Relaxed point defects in MgZnSe2 (Pmn21)

Each is one defect in a periodic cell, named by the atoms that it adds and removes. Nearby atoms may have rearranged, and its site needn't be the most stable one. Unless it was free, the lattice is the bulk crystal's, which may come from another functional.

Pb in place of one Zn atom (Mg12PbSe24Zn11, charge +2), loosely relaxed in r2SCAN:
48
Lattice="0 8.2294 -5.8057 0 8.2294 5.8057 12.292 0 0" pbc="T T T"
Se 4.122 7.141 -4.451
Se 0.002 7.117 -4.406
Se 8.174 7.143 -4.449
Mg 2.087 7.229 -2.982
Mg 10.208 7.228 -2.98
Mg 6.147 7.17 -2.914
Zn 6.145 11.348 -2.85
Zn 2.168 11.363 -2.807
Zn 10.116 11.369 -2.806
Se 2.216 5.073 -1.471
Se 10.079 5.071 -1.468
Se 2.055 9.3 -1.509
Se 6.144 9.303 -1.523
Se 10.232 9.303 -1.512
Se 6.147 5.085 -1.398
Se 2.051 13.302 -1.352
Se 6.147 13.304 -1.384
Se 10.242 13.306 -1.352
Mg 12.288 9.403 -0.052
Mg -0.001 0.987 -0.038
Mg 4.13 1.076 -0.007
Mg 8.16 1.077 -0.006
Pb 0.002 5.099 -0.001
Mg 4.121 9.307 -0.002
Mg 8.167 9.311 -0.002
Zn 0.001 13.32 0.014
Zn 4.122 13.322 0.016
Zn 8.172 13.325 0.017
Zn 4.215 5.098 0.105
Zn 8.075 5.103 0.107
Se 4.1 7.151 1.382
Se 8.194 7.155 1.383
Se 4.114 3.137 1.533
Se 8.173 3.139 1.531
Se 0.001 7.281 1.5
Se 4.116 11.379 1.518
Se 8.171 11.381 1.517
Se 12.289 11.393 1.546
Se 12.287 3.025 1.643
Zn 2.074 11.269 2.842
Zn 10.213 11.271 2.843
Mg 6.147 7.151 2.91
Zn 6.145 11.347 2.928
Mg 2.151 7.152 2.984
Mg 10.143 7.154 2.983
Se 2.056 9.329 4.304
Se 6.146 9.314 4.267
Se 10.234 9.33 4.305

Pb in place of one Zn atom (Mg24PbSe48Zn23), relaxed in r2SCAN:
96
Lattice="0 8.2294 -11.6113 0 -8.2294 -11.6113 -12.292 8.2294 0" pbc="T T T"
Se -4.104 3.159 -21.686
Zn -6.167 3.147 -20.313
Mg -10.24 7.162 -20.294
Zn -2.106 3.095 -20.205
Se -2.089 1.054 -18.858
Se -10.203 9.285 -18.861
Se -10.236 5.099 -18.758
Se -6.131 5.091 -18.814
Zn -0.002 -3.113 -17.374
Mg -4.161 1.106 -17.413
Mg 0.001 1.087 -17.406
Zn -8.162 5.108 -17.407
Zn -4.098 5.111 -17.39
Mg -8.132 9.334 -17.415
Se -4.188 -1.051 -16.079
Se -8.104 7.177 -16.081
Se 0 -1.064 -16.005
Se -4.089 7.153 -16.027
Se -8.109 3.138 -15.935
Se -4.082 3.171 -15.888
Se 0.001 3.167 -15.899
Se 0 -5.038 -15.846
Mg -2.13 -0.996 -14.603
Zn -10.155 3.138 -14.556
Mg -10.161 7.235 -14.605
Mg -6.173 -1.072 -14.489
Zn -6.111 3.146 -14.476
Zn -2.035 3.157 -14.496
Mg -6.119 7.156 -14.491
Mg -2.041 7.181 -14.518
Zn -10.255 11.386 -14.496
Se -2.454 -3.1 -13.214
Se -9.838 5.137 -13.209
Se -10.245 1.125 -13.134
Se -6.146 1.098 -13.114
Se -2.05 1.108 -13.134
Se -10.242 9.338 -13.134
Se -6.145 9.329 -13.118
Se -6.027 5.084 -12.971
Se -2.011 5.103 -12.998
Se -10.285 13.333 -12.999
Pb -0.002 -3.128 -11.678
Zn -4.246 -3.119 -11.568
Mg -12.289 1.032 -11.603
Mg -8.203 1.095 -11.614
Mg -4.094 1.092 -11.604
Mg 0 1.18 -11.614
Zn -8.043 5.107 -11.565
Zn -4.013 5.107 -11.572
Zn -0.002 5.118 -11.571
Mg -8.196 9.318 -11.607
Mg -4.089 9.326 -11.612
Zn -8.279 13.338 -11.579
Se -8.222 -1.066 -10.228
Se -4.1 -1.07 -10.22
Se -8.19 7.158 -10.218
Se -4.069 7.165 -10.225
Se -12.291 15.366 -10.195
Se -8.191 3.156 -10.077
Se -4.08 3.162 -10.075
Se -8.222 11.392 -10.081
Se 0 -0.802 -10.017
Se -0.007 3.204 -10.049
Se -12.291 2.893 -9.853
Mg -6.162 -1.074 -8.733
Zn -6.14 3.145 -8.695
Zn -2.056 3.157 -8.656
Mg -6.129 7.156 -8.73
Mg -2.049 7.165 -8.682
Zn -10.247 11.39 -8.664
Mg -2.101 -1.014 -8.628
Zn -10.186 3.102 -8.593
Mg -10.19 7.217 -8.629
Se -6.142 1.089 -7.37
Se -6.152 9.322 -7.37
Se -2.066 1.143 -7.255
Se -10.226 9.377 -7.26
Se -2.051 -3.138 -7.172
Se -10.236 5.095 -7.171
Se -6.16 5.091 -7.2
Se -2.057 5.1 -7.147
Mg -4.141 1.07 -5.812
Zn -12.288 5.117 -5.779
Zn -8.19 5.113 -5.776
Zn -4.127 5.108 -5.792
Mg -12.29 9.35 -5.77
Mg -8.152 9.302 -5.81
Se 0.001 -1.067 -4.425
Se -8.204 7.154 -4.414
Se -4.182 3.134 -4.325
Se -8.21 3.169 -4.279
Zn -6.18 3.148 -2.871
Zn -2.137 3.121 -2.945
Mg -10.251 7.185 -2.903
Se -2.045 1.116 -1.519
Se -6.264 5.085 -1.361

Pb in place of one Zn atom (Mg24PbSe48Zn23, charge +1, atomic moments summing to 0.7 μB), relaxed in r2SCAN:
96
Lattice="0 8.2294 -11.6113 0 -8.2294 -11.6113 -12.292 8.2294 0" pbc="T T T"
Se -4.104 3.154 -21.681
Zn -6.172 3.144 -20.295
Mg -10.233 7.149 -20.304
Zn -2.134 3.117 -20.193
Se -2.068 1.063 -18.885
Se -10.226 9.289 -18.883
Se -10.24 5.086 -18.771
Se -6.139 5.084 -18.793
Zn 0 -3.119 -17.391
Mg -4.14 1.096 -17.413
Mg -0.001 1.092 -17.396
Zn -8.182 5.098 -17.395
Zn -4.111 5.104 -17.369
Mg -8.153 9.323 -17.413
Se -4.153 -1.066 -16.051
Se -8.142 7.158 -16.054
Se 0 -1.076 -16.01
Se -4.088 7.157 -16.025
Se -8.145 3.149 -15.894
Se -12.289 3.177 -15.863
Se -4.082 3.155 -15.878
Se -0.001 3.159 -15.873
Mg -2.099 -0.978 -14.593
Zn -10.199 3.08 -14.553
Mg -10.194 7.252 -14.594
Mg -6.17 -1.07 -14.5
Zn -6.114 3.131 -14.473
Zn -2.044 3.153 -14.479
Mg -6.125 7.159 -14.502
Mg -2.048 7.158 -14.509
Zn -10.25 11.381 -14.483
Se -2.346 -3.116 -13.155
Se -9.946 5.116 -13.154
Se -10.244 1.098 -13.119
Se -6.143 1.087 -13.115
Se -2.05 1.098 -13.116
Se -10.243 9.328 -13.117
Se -6.149 9.316 -13.116
Se -6.075 5.084 -12.98
Se -2.028 5.091 -12.98
Se -10.267 13.318 -12.982
Mg 0 -7.232 -11.62
Pb 0 -3.123 -11.627
Mg -8.188 1.08 -11.603
Mg -4.101 1.094 -11.602
Mg 0 1.197 -11.633
Zn -4.051 5.104 -11.575
Zn -0.001 5.102 -11.581
Mg -8.192 9.322 -11.604
Mg -4.105 9.309 -11.603
Zn -8.243 13.331 -11.577
Zn -4.243 -3.123 -11.534
Zn -8.049 5.108 -11.533
Se -8.204 -1.078 -10.225
Se -4.089 -1.072 -10.218
Se 0 7.126 -10.195
Se -8.204 7.159 -10.217
Se -4.089 7.153 -10.223
Se -0.001 -0.844 -10.051
Se -8.188 3.154 -10.07
Se -4.082 3.16 -10.078
Se -8.211 11.388 -10.081
Se -0.002 3.189 -10.049
Se -0.001 -5.285 -9.892
Mg -6.157 -1.078 -8.712
Zn -6.122 3.144 -8.68
Zn -2.057 3.152 -8.667
Mg -6.136 7.152 -8.71
Mg -2.059 7.151 -8.693
Zn -10.236 11.38 -8.672
Mg -2.122 -1.039 -8.613
Zn -10.158 3.11 -8.583
Mg -10.172 7.19 -8.614
Se -6.139 1.088 -7.348
Se -2.055 1.123 -7.279
Se -6.155 9.319 -7.348
Se -10.237 9.353 -7.281
Se -10.241 5.089 -7.152
Se -6.154 5.085 -7.18
Se -2.054 5.089 -7.157
Se -2.046 -3.138 -7.146
Mg -4.123 1.078 -5.801
Mg 0 1.097 -5.783
Zn -8.182 5.103 -5.758
Zn -4.112 5.104 -5.78
Mg -8.17 9.307 -5.801
Zn -12.285 5.115 -5.743
Se 0 -1.061 -4.407
Se -8.206 7.156 -4.414
Se -8.211 3.153 -4.268
Se -4.146 3.15 -4.282
Zn -6.178 3.13 -2.865
Zn -2.087 3.078 -2.944
Mg -10.244 7.159 -2.896
Se -2.048 1.097 -1.509
Se -6.218 5.081 -1.37
